Relaxed structures from a DFT study of the etch step (*N)2(*NH)SiF + H2O(g) + H2O(g) → (*N)2SiF(OH)···*NH2 + H2O(g) (H2O adding across the Si-N back bond (to *NH), with a second H2O as the proton's relay) on β-Si3N4(0001) with 6.0 NH2 and 6.0 NH per nm²

They can include metastable forms and reference structures, such as a clean host or a free molecule. Learned potentials proposed many of the starting structures, and made any amorphous part.

A slab (FH45N68OSi45), relaxed in r2SCAN+rVV10 with the first 60 atoms held:
160
Lattice="13.1581 0 0 -6.5791 11.3953 0 0 0 25" pbc="T T F"
H 10.907 0.976 6
H 6.859 1.361 6
H 1.971 1.461 6
H 4.328 4.775 6
H 0.28 5.159 6
H 8.55 5.26 6
H -2.251 8.573 6
H 6.859 8.958 6
H 1.971 9.058 6
H 4.546 1.866 6.36
H -0.657 2.727 6.36
H 9.269 3.005 6.359
H -2.033 5.664 6.36
H 5.922 6.525 6.36
H 2.689 6.803 6.359
H 4.546 9.463 6.36
H -0.657 10.323 6.36
H -3.89 10.602 6.359
N 8.772 0 7.197
Si 10.487 0.212 7.197
Si 7.731 1.379 7.197
Si 1.52 2.207 7.197
N -0.203 2.392 7.197
N 4.609 2.426 7.197
N 8.752 2.779 7.197
N 2.193 3.798 7.197
Si 3.908 4.011 7.197
Si 1.152 5.177 7.197
Si 8.099 6.006 7.197
N -1.97 6.225 7.197
N 6.376 6.191 7.197
N 2.173 6.577 7.197
N -4.386 7.597 7.197
Si -2.672 7.809 7.197
Si 7.731 8.975 7.197
Si 1.52 9.804 7.197
N -0.203 9.989 7.197
N 4.609 10.023 7.197
N -4.406 10.375 7.197
N 4.386 0 8.649
N 10.985 1.02 8.649
N 1.97 1.372 8.649
N 6.783 1.406 8.649
Si 5.059 1.591 8.649
Si -1.152 2.42 8.649
Si 9.251 3.586 8.649
N -2.193 3.799 8.649
N 4.406 4.818 8.649
N 0.203 5.205 8.649
N 8.549 5.171 8.649
Si -1.52 5.389 8.649
Si 5.427 6.218 8.649
Si 2.672 7.384 8.649
N 4.386 7.597 8.649
N -2.173 8.617 8.649
N 1.97 8.969 8.649
N 6.782 9.003 8.649
Si 5.059 9.188 8.649
Si -1.152 10.017 8.649
Si -3.908 11.183 8.649
Si 10.503 0.19 10.102
Si 7.751 1.371 10.09
Si 1.507 2.186 10.146
N -0.221 2.405 10.085
N 4.628 2.424 10.091
N 8.759 2.784 10.088
N 2.19 3.781 10.135
Si 3.906 4.002 10.101
Si 1.16 5.172 10.1
Si 8.078 6.014 10.098
N -1.946 6.225 10.092
N 6.354 6.188 10.096
N 2.169 6.585 10.091
N -4.383 7.598 10.127
Si -2.664 7.806 10.104
Si 7.744 8.992 10.103
Si 1.504 9.795 10.105
N -0.219 9.99 10.096
N 4.628 10.007 10.097
N -4.391 10.392 10.102
N 2.209 11.381 10.124
N 6.826 1.375 11.539
Si 5.114 1.611 11.545
Si -1.218 2.441 11.479
Si 9.22 3.614 11.539
N 4.355 4.832 11.546
Si -1.498 5.402 11.549
N 11.008 0.997 11.569
N 1.883 1.351 11.623
N 10.935 3.825 11.61
N 0.221 5.166 11.562
N 8.512 5.179 11.552
Si 5.401 6.201 11.555
Si 2.663 7.382 11.557
N 4.379 7.595 11.648
N -2.172 8.613 11.558
N 1.945 8.958 11.559
N 6.8 8.998 11.555
Si 5.086 9.17 11.552
Si -1.171 10.025 11.558
Si -3.914 11.208 11.578
N 4.391 0.032 11.651
N -0.23 2.532 12.922
N 4.801 2.583 12.906
N 8.752 2.722 12.921
N 6.404 6.203 12.941
N -2.017 6.259 12.929
N 2.18 6.479 12.933
N -0.16 10.014 12.941
N 4.583 10.036 12.934
N -4.411 10.303 12.937
Si 10.476 0.192 13.029
Si 7.733 1.353 13.01
Si 3.901 4.019 13.019
Si 1.185 5.096 13.017
Si 8.098 6.004 13.018
Si -2.689 7.835 13.021
Si 7.723 8.952 13.025
Si 1.532 9.794 13.019
N 2.194 3.698 13.231
N 8.768 7.583 13.185
N 2.197 11.384 13.17
Si 1.602 2.032 13.259
H -0.383 3.443 13.388
H -0.743 1.945 13.586
H -2.432 5.624 13.61
H 2.933 6.453 13.621
H 6.06 6.874 13.627
H 4.184 9.402 13.625
H -0.518 10.662 13.64
H 4.554 1.953 13.66
H 9.445 2.814 13.655
H -3.75 10.39 13.701
F 2.961 1.292 13.967
N 4.286 4.937 14.438
N 0.131 5.022 14.383
N 8.656 5.161 14.428
N -2.236 8.704 14.443
N 6.723 8.867 14.435
N 2.101 8.96 14.418
N 10.997 0.994 14.466
N 6.791 1.295 14.46
H -0.527 5.77 14.54
O 0.799 1.383 14.647
H 8.246 4.254 14.605
H 5.259 5.138 14.617
H 1.793 8.011 14.571
H -1.252 8.879 14.585
H 6.093 9.64 14.594
H 6.239 2.097 14.72
H 11.909 0.816 14.875
H 1.437 0.889 15.166
H 10.312 1.198 15.175
H 0.519 4.647 15.235
H 7.265 0.897 15.257
H 3.808 4.622 15.27
H 8.63 5.729 15.264
H -2.676 8.375 15.29
H 7.236 8.646 15.278
H 2.116 9.495 15.274
